Relaxed structures from a DFT study of the reaction Cr* + SiCl4(g) → [1 Si in Cr's place, with 1 Cl adsorbed]* + CrCl3(g) at a top Cr atom (originally bonded to 5 O) on bare Cr2O3(01-12)

They can include metastable forms and reference structures, such as a clean host or a free molecule. Learned potentials proposed many of the starting structures, and made any amorphous part.

A slab (ClCr59O90Si, net moment 3 μB), relaxed in r2SCAN+rVV10 with the first 40 atoms held:
151
Lattice="11.2224 0 0 0.7753 11.764 0 0 0 30" pbc="T T F"
O 6.699 0.381 6.001
O 8.781 2.297 6
O 2.366 2.734 6.001
O 4.447 4.649 6.001
O 9.254 5.087 6.001
O 11.336 7.002 6
O 4.92 7.439 6.001
O 7.002 9.354 6
O 11.809 9.793 6
O 2.668 11.708 6
Cr 8.528 0.431 6.454
Cr 0.94 1.505 6.454
Cr 4.194 2.784 6.455
Cr 7.828 3.858 6.454
Cr 11.083 5.137 6.454
Cr 3.494 6.21 6.454
Cr 6.749 7.489 6.454
Cr 10.383 8.564 6.454
Cr 2.415 9.842 6.454
Cr 6.048 10.916 6.454
O 10.481 0.625 7.013
O 4.371 0.895 7.015
O 6.147 2.977 7.014
O 11.26 3.249 7.014
O 1.813 5.33 7.013
O 6.926 5.601 7.015
O 8.702 7.683 7.013
O 2.592 7.954 7.014
O 4.368 10.035 7.013
O 9.481 10.307 7.014
Cr 6.224 1.165 7.738
Cr 9.699 2.325 7.737
Cr 1.89 3.519 7.738
Cr 5.364 4.678 7.737
Cr 8.779 5.871 7.738
Cr 1.031 7.031 7.737
Cr 4.445 8.223 7.737
Cr 7.92 9.383 7.737
Cr 11.334 10.577 7.737
Cr 3.585 11.736 7.737
O 8.145 1.104 8.208
O 1.711 1.549 8.207
O 3.811 3.456 8.207
O 8.6 3.903 8.208
O 10.7 5.807 8.206
O 4.269 6.256 8.206
O 6.366 8.16 8.207
O 11.154 8.608 8.206
O 2.032 10.513 8.207
O 6.82 10.96 8.207
O 5.563 1.513 9.576
O 10.351 1.962 9.578
O 1.232 3.864 9.573
O 6.021 4.311 9.574
O 8.113 6.219 9.574
O 1.694 6.654 9.561
O 3.781 8.571 9.576
O 8.569 9.018 9.573
O 10.664 10.93 9.568
O 4.238 11.369 9.576
Cr 8.819 0.735 10.008
Cr 1.03 1.92 10.007
Cr 4.491 3.079 10.007
Cr 7.916 4.263 10.008
Cr 11.381 5.423 9.996
Cr 3.59 6.613 10.005
Cr 7.04 7.785 10.004
Cr 10.467 8.975 9.995
Cr 2.71 10.141 10.003
Cr 6.135 11.327 10.005
O 1.127 0.087 10.69
O 2.906 2.16 10.697
O 8.016 2.44 10.704
O 9.793 4.522 10.695
O 3.689 4.791 10.698
O 5.459 6.874 10.698
O 10.573 7.147 10.682
O 1.118 9.232 10.677
O 6.229 9.496 10.693
O 8.009 11.581 10.694
Cr 1.23 7.4 11.34
Cr 3.001 0.338 11.389
Cr 6.428 1.528 11.391
Cr 9.895 2.694 11.394
Cr 2.112 3.868 11.403
Cr 5.561 5.041 11.387
Cr 8.984 6.232 11.375
Cr 4.644 8.583 11.384
Cr 8.097 9.756 11.378
Cr 11.535 10.953 11.366
O 4.897 0.292 11.814
O 9.689 0.741 11.818
O 0.569 2.648 11.814
O 5.354 3.092 11.809
O 7.462 4.999 11.818
O 1.033 5.446 11.798
O 3.12 7.348 11.812
O 7.91 7.799 11.812
O 9.995 9.725 11.799
O 3.565 10.142 11.822
O 0.58 7.795 13.145
O 2.327 0.684 13.192
O 7.106 1.147 13.19
O 9.225 3.047 13.204
O 2.755 3.548 13.203
O 4.889 5.422 13.184
O 9.673 5.861 13.169
O 5.305 8.218 13.194
O 7.417 10.117 13.178
O 0.981 10.582 13.164
Cr 11.577 5.747 13.607
Cr 7.238 8.145 13.644
Cr 10.638 9.364 13.602
Cr 9.035 1.085 13.674
Cr 1.25 2.31 13.661
Cr 4.658 3.453 13.654
Cr 8.121 4.63 13.659
Cr 3.785 6.973 13.651
Cr 2.897 10.497 13.659
Cr 6.314 11.693 13.654
O 10.893 1.327 14.39
O 4.767 1.63 14.374
O 6.557 3.714 14.373
O 0.429 3.985 14.372
O 2.142 6.245 14.417
O 7.364 6.341 14.389
O 9.095 8.432 14.356
O 2.829 8.593 14.404
O 4.748 10.744 14.379
O 9.893 11.014 14.412
Si 1.27 7.809 14.731
Cr 3.1 0.758 14.947
Cr 6.719 1.834 14.938
Cr 9.312 6.556 14.92
Cr 8.177 10.167 14.935
Cr 11.86 11.219 14.933
Cr 10.005 3.103 14.968
Cr 5.654 5.442 14.951
Cr 4.925 8.866 14.964
Cr 2.339 4.229 15.163
O 11.211 6.741 15.272
O 11.728 9.213 15.274
O 8.552 1.874 15.392
O 2.137 2.298 15.376
O 4.24 4.227 15.372
O 9.075 4.69 15.377
O 4.695 7.011 15.379
O 6.746 8.932 15.375
O 2.443 11.273 15.391
O 7.233 11.722 15.387
Cl 1.747 4.76 17.248

A slab (ClCr59O90Si, net moment 3 μB), relaxed in r2SCAN+rVV10 with the first 40 atoms held:
151
Lattice="11.2224 0 0 0.7753 11.764 0 0 0 30" pbc="T T F"
O 6.699 0.381 6.001
O 8.781 2.297 6
O 2.366 2.734 6.001
O 4.447 4.649 6.001
O 9.254 5.087 6.001
O 11.336 7.002 6
O 4.92 7.439 6.001
O 7.002 9.354 6
O 11.809 9.793 6
O 2.668 11.708 6
Cr 8.528 0.431 6.454
Cr 0.94 1.505 6.454
Cr 4.194 2.784 6.455
Cr 7.828 3.858 6.454
Cr 11.083 5.137 6.454
Cr 3.494 6.21 6.454
Cr 6.749 7.489 6.454
Cr 10.383 8.564 6.454
Cr 2.415 9.842 6.454
Cr 6.048 10.916 6.454
O 10.481 0.625 7.013
O 4.371 0.895 7.015
O 6.147 2.977 7.014
O 11.26 3.249 7.014
O 1.813 5.33 7.013
O 6.926 5.601 7.015
O 8.702 7.683 7.013
O 2.592 7.954 7.014
O 4.368 10.035 7.013
O 9.481 10.307 7.014
Cr 6.224 1.165 7.738
Cr 9.699 2.325 7.737
Cr 1.89 3.519 7.738
Cr 5.364 4.678 7.737
Cr 8.779 5.871 7.738
Cr 1.031 7.031 7.737
Cr 4.445 8.223 7.737
Cr 7.92 9.383 7.737
Cr 11.334 10.577 7.737
Cr 3.585 11.736 7.737
O 8.145 1.104 8.207
O 1.711 1.55 8.207
O 3.812 3.455 8.21
O 8.6 3.903 8.208
O 10.699 5.808 8.203
O 4.268 6.255 8.206
O 6.365 8.16 8.206
O 11.155 8.608 8.204
O 2.033 10.514 8.207
O 6.82 10.961 8.207
O 5.563 1.514 9.577
O 10.352 1.959 9.575
O 1.229 3.861 9.574
O 6.02 4.312 9.576
O 8.117 6.218 9.573
O 1.693 6.652 9.56
O 3.78 8.57 9.574
O 8.568 9.019 9.571
O 10.664 10.929 9.565
O 4.237 11.369 9.577
Cr 8.819 0.732 10.006
Cr 1.028 1.912 10.006
Cr 4.493 3.081 10.01
Cr 7.919 4.269 10.011
Cr 11.373 5.425 9.995
Cr 3.589 6.614 10.004
Cr 7.044 7.782 10.004
Cr 10.464 8.971 9.993
Cr 2.709 10.138 10.003
Cr 6.136 11.326 10.007
O 1.127 0.086 10.69
O 2.905 2.164 10.699
O 8.017 2.439 10.701
O 9.795 4.516 10.695
O 3.687 4.791 10.7
O 5.458 6.874 10.697
O 10.574 7.146 10.683
O 1.119 9.227 10.675
O 6.228 9.497 10.692
O 8.008 11.581 10.693
Cr 1.227 7.395 11.34
Cr 3.002 0.336 11.387
Cr 6.431 1.526 11.391
Cr 9.891 2.691 11.392
Cr 2.1 3.875 11.381
Cr 5.57 5.046 11.389
Cr 8.993 6.226 11.398
Cr 4.645 8.583 11.383
Cr 8.095 9.753 11.381
Cr 11.534 10.947 11.364
O 4.896 0.293 11.816
O 9.69 0.737 11.814
O 0.57 2.644 11.818
O 5.362 3.095 11.818
O 7.463 5.001 11.82
O 1.022 5.439 11.794
O 3.119 7.346 11.81
O 7.909 7.799 11.804
O 9.994 9.725 11.791
O 3.564 10.144 11.824
O 0.573 7.783 13.148
O 2.317 0.688 13.192
O 7.109 1.146 13.189
O 9.227 3.043 13.196
O 2.771 3.534 13.19
O 4.904 5.42 13.191
O 9.663 5.875 13.187
O 5.3 8.223 13.189
O 7.429 10.123 13.182
O 0.984 10.578 13.159
Cr 11.537 5.762 13.605
Cr 3.793 6.976 13.644
Cr 7.247 8.138 13.641
Cr 10.626 9.356 13.594
Cr 9.034 1.077 13.665
Cr 1.221 2.284 13.657
Cr 4.708 3.456 13.662
Cr 8.15 4.662 13.675
Cr 2.891 10.494 13.66
Cr 6.326 11.688 13.658
O 9.092 8.434 14.325
O 10.898 1.317 14.387
O 4.77 1.636 14.378
O 6.561 3.715 14.388
O 0.443 3.989 14.378
O 2.164 6.209 14.396
O 7.354 6.341 14.391
O 2.815 8.58 14.403
O 4.739 10.761 14.379
O 9.896 11.01 14.408
Si 1.26 7.811 14.73
Cr 3.101 0.761 14.938
Cr 6.731 1.824 14.944
Cr 2.386 4.215 14.942
Cr 11.851 11.202 14.929
Cr 9.987 3.095 14.958
Cr 5.685 5.469 14.956
Cr 4.92 8.878 14.958
Cr 8.187 10.135 14.958
Cr 9.285 6.61 15.12
O 11.271 6.719 15.301
O 6.72 8.944 15.346
O 11.722 9.215 15.265
O 8.56 1.86 15.389
O 2.153 2.344 15.378
O 4.214 4.256 15.378
O 9.077 4.658 15.384
O 4.694 7.018 15.375
O 2.441 11.284 15.391
O 7.237 11.717 15.386
Cl 8.79 7.301 17.194

A slab (ClCr59O90Si, net moment 3 μB), relaxed in r2SCAN+rVV10 with the first 40 atoms held:
151
Lattice="11.2224 0 0 0.7753 11.764 0 0 0 30" pbc="T T F"
O 6.699 0.381 6.001
O 8.781 2.297 6
O 2.366 2.734 6.001
O 4.447 4.649 6.001
O 9.254 5.087 6.001
O 11.336 7.002 6
O 4.92 7.439 6.001
O 7.002 9.354 6
O 11.809 9.793 6
O 2.668 11.708 6
Cr 8.528 0.431 6.454
Cr 0.94 1.505 6.454
Cr 4.194 2.784 6.455
Cr 7.828 3.858 6.454
Cr 11.083 5.137 6.454
Cr 3.494 6.21 6.454
Cr 6.749 7.489 6.454
Cr 10.383 8.564 6.454
Cr 2.415 9.842 6.454
Cr 6.048 10.916 6.454
O 10.481 0.625 7.013
O 4.371 0.895 7.015
O 6.147 2.977 7.014
O 11.26 3.249 7.014
O 1.813 5.33 7.013
O 6.926 5.601 7.015
O 8.702 7.683 7.013
O 2.592 7.954 7.014
O 4.368 10.035 7.013
O 9.481 10.307 7.014
Cr 6.224 1.165 7.738
Cr 9.699 2.325 7.737
Cr 1.89 3.519 7.738
Cr 5.364 4.678 7.737
Cr 8.779 5.871 7.738
Cr 1.031 7.031 7.737
Cr 4.445 8.223 7.737
Cr 7.92 9.383 7.737
Cr 11.334 10.577 7.737
Cr 3.585 11.736 7.737
O 8.144 1.104 8.207
O 1.711 1.549 8.207
O 3.811 3.455 8.209
O 8.599 3.903 8.208
O 10.699 5.808 8.206
O 4.269 6.256 8.205
O 6.365 8.161 8.207
O 11.154 8.608 8.206
O 2.033 10.513 8.208
O 6.82 10.961 8.208
O 5.565 1.516 9.579
O 10.353 1.959 9.574
O 1.228 3.864 9.574
O 6.02 4.314 9.574
O 8.113 6.22 9.575
O 1.693 6.654 9.562
O 3.782 8.573 9.575
O 8.569 9.019 9.574
O 10.665 10.928 9.568
O 4.238 11.371 9.579
Cr 8.818 0.732 10.004
Cr 1.03 1.914 10.005
Cr 4.497 3.086 10.01
Cr 7.912 4.266 10.008
Cr 11.375 5.427 9.995
Cr 3.591 6.616 10.005
Cr 7.039 7.787 10.004
Cr 10.465 8.973 9.994
Cr 2.711 10.14 10.004
Cr 6.137 11.329 10.007
O 1.127 0.087 10.692
O 2.906 2.165 10.699
O 8.017 2.439 10.7
O 9.793 4.521 10.695
O 3.683 4.792 10.697
O 5.458 6.879 10.701
O 10.573 7.147 10.684
O 1.119 9.229 10.678
O 6.229 9.499 10.695
O 8.009 11.582 10.697
Cr 1.233 7.399 11.339
Cr 3.003 0.339 11.388
Cr 6.429 1.53 11.395
Cr 9.891 2.691 11.385
Cr 2.103 3.875 11.382
Cr 5.554 5.052 11.406
Cr 8.982 6.233 11.378
Cr 4.644 8.583 11.388
Cr 8.095 9.756 11.38
Cr 11.535 10.947 11.365
O 4.897 0.296 11.817
O 9.689 0.737 11.812
O 0.568 2.646 11.816
O 5.363 3.097 11.814
O 7.463 5.002 11.815
O 1.029 5.444 11.8
O 3.121 7.343 11.807
O 7.91 7.801 11.81
O 9.995 9.722 11.801
O 3.565 10.146 11.826
O 2.321 0.687 13.193
O 7.105 1.149 13.198
O 9.22 3.039 13.187
O 2.768 3.54 13.189
O 4.916 5.419 13.198
O 9.677 5.875 13.173
O 0.578 7.782 13.153
O 5.308 8.224 13.196
O 7.419 10.12 13.181
O 0.982 10.572 13.163
Cr 11.569 5.756 13.606
Cr 7.239 8.14 13.644
Cr 10.631 9.357 13.604
Cr 9.03 1.075 13.662
Cr 1.229 2.285 13.651
Cr 4.715 3.49 13.665
Cr 8.116 4.632 13.657
Cr 3.819 6.952 13.65
Cr 2.897 10.493 13.665
Cr 6.318 11.699 13.662
O 10.899 1.315 14.379
O 4.769 1.639 14.376
O 6.568 3.704 14.377
O 0.442 3.988 14.37
O 2.159 6.218 14.417
O 7.385 6.338 14.372
O 9.098 8.428 14.365
O 2.823 8.585 14.404
O 4.742 10.759 14.387
O 9.896 11.009 14.41
Si 1.278 7.813 14.727
Cr 3.107 0.766 14.94
Cr 9.997 3.088 14.94
Cr 9.296 6.546 14.941
Cr 8.171 10.162 14.941
Cr 11.858 11.208 14.929
Cr 6.725 1.843 14.955
Cr 2.396 4.208 14.953
Cr 4.926 8.862 14.976
Cr 5.733 5.448 15.149
O 11.245 6.725 15.301
O 11.727 9.21 15.276
O 8.566 1.864 15.382
O 2.147 2.34 15.375
O 4.203 4.229 15.378
O 9.11 4.672 15.352
O 4.678 7.026 15.372
O 6.747 8.931 15.372
O 2.442 11.286 15.394
O 7.232 11.721 15.392
Cl 6.546 5.34 17.235

A slab (ClCr59O90Si, net moment 3 μB), relaxed in r2SCAN+rVV10 with the first 40 atoms held:
151
Lattice="11.2224 0 0 0.7753 11.764 0 0 0 30" pbc="T T F"
O 6.699 0.381 6.001
O 8.781 2.297 6
O 2.366 2.734 6.001
O 4.447 4.649 6.001
O 9.254 5.087 6.001
O 11.336 7.002 6
O 4.92 7.439 6.001
O 7.002 9.354 6
O 11.809 9.793 6
O 2.668 11.708 6
Cr 8.528 0.431 6.454
Cr 0.94 1.505 6.454
Cr 4.194 2.784 6.455
Cr 7.828 3.858 6.454
Cr 11.083 5.137 6.454
Cr 3.494 6.21 6.454
Cr 6.749 7.489 6.454
Cr 10.383 8.564 6.454
Cr 2.415 9.842 6.454
Cr 6.048 10.916 6.454
O 10.481 0.625 7.013
O 4.371 0.895 7.015
O 6.147 2.977 7.014
O 11.26 3.249 7.014
O 1.813 5.33 7.013
O 6.926 5.601 7.015
O 8.702 7.683 7.013
O 2.592 7.954 7.014
O 4.368 10.035 7.013
O 9.481 10.307 7.014
Cr 6.224 1.165 7.738
Cr 9.699 2.325 7.737
Cr 1.89 3.519 7.738
Cr 5.364 4.678 7.737
Cr 8.779 5.871 7.738
Cr 1.031 7.031 7.737
Cr 4.445 8.223 7.737
Cr 7.92 9.383 7.737
Cr 11.334 10.577 7.737
Cr 3.585 11.736 7.737
O 8.145 1.104 8.207
O 1.711 1.55 8.208
O 3.811 3.455 8.208
O 8.6 3.902 8.208
O 10.699 5.809 8.207
O 4.266 6.255 8.206
O 6.365 8.161 8.206
O 11.155 8.608 8.204
O 2.032 10.514 8.207
O 6.82 10.961 8.207
O 5.561 1.512 9.576
O 10.352 1.958 9.575
O 1.229 3.867 9.576
O 6.021 4.307 9.573
O 8.113 6.217 9.574
O 1.684 6.668 9.573
O 3.78 8.571 9.573
O 8.57 9.014 9.571
O 10.664 10.926 9.567
O 4.237 11.369 9.576
Cr 8.82 0.729 10.004
Cr 1.028 1.915 10.006
Cr 4.49 3.078 10.005
Cr 7.918 4.264 10.006
Cr 11.381 5.438 10.003
Cr 3.581 6.617 10.002
Cr 7.04 7.784 10.002
Cr 10.468 8.97 9.997
Cr 2.707 10.138 10.003
Cr 6.134 11.324 10.004
O 1.125 0.087 10.691
O 2.904 2.165 10.699
O 8.016 2.437 10.699
O 9.794 4.521 10.695
O 3.685 4.79 10.693
O 5.456 6.872 10.694
O 10.571 7.148 10.7
O 1.119 9.23 10.688
O 6.231 9.496 10.691
O 8.01 11.577 10.691
Cr 2.998 0.336 11.386
Cr 6.429 1.522 11.386
Cr 9.892 2.692 11.384
Cr 2.1 3.878 11.384
Cr 5.561 5.043 11.379
Cr 8.983 6.233 11.378
Cr 1.223 7.409 11.393
Cr 4.645 8.584 11.382
Cr 8.103 9.75 11.377
Cr 11.533 10.942 11.368
O 4.896 0.291 11.815
O 9.689 0.739 11.814
O 0.567 2.648 11.817
O 5.359 3.09 11.812
O 7.459 4.997 11.818
O 1.035 5.447 11.803
O 3.122 7.349 11.805
O 7.905 7.796 11.81
O 10 9.707 11.794
O 3.567 10.145 11.817
O 2.314 0.69 13.187
O 7.106 1.136 13.184
O 9.217 3.043 13.187
O 2.769 3.53 13.194
O 4.887 5.408 13.175
O 9.672 5.865 13.169
O 0.619 7.768 13.225
O 5.303 8.224 13.189
O 7.418 10.112 13.175
O 0.986 10.569 13.159
Cr 4.696 3.441 13.65
Cr 11.594 5.814 13.619
Cr 3.771 6.978 13.64
Cr 7.233 8.145 13.644
Cr 10.675 9.311 13.604
Cr 9.031 1.07 13.66
Cr 1.222 2.288 13.657
Cr 8.126 4.631 13.652
Cr 2.891 10.476 13.653
Cr 6.314 11.682 13.654
O 10.89 1.328 14.382
O 4.767 1.625 14.376
O 6.562 3.702 14.37
O 0.441 3.995 14.373
O 2.171 6.168 14.407
O 7.36 6.334 14.382
O 9.096 8.418 14.357
O 2.857 8.601 14.372
O 4.742 10.754 14.382
O 9.891 11.008 14.387
Cr 3.087 0.75 14.936
Cr 6.726 1.817 14.933
Cr 9.995 3.095 14.938
Cr 5.668 5.45 14.927
Cr 9.313 6.55 14.919
Cr 8.187 10.153 14.928
Cr 11.843 11.201 14.924
Cr 2.386 4.215 14.953
Cr 4.901 8.863 14.963
Si 1.344 7.802 15.062
O 11.191 6.692 15.316
O 11.673 9.246 15.272
O 8.557 1.869 15.384
O 2.146 2.334 15.381
O 4.224 4.239 15.372
O 9.073 4.677 15.377
O 4.717 6.998 15.353
O 6.74 8.932 15.369
O 2.433 11.276 15.383
O 7.24 11.714 15.384
Cl 2.112 7.632 17.031
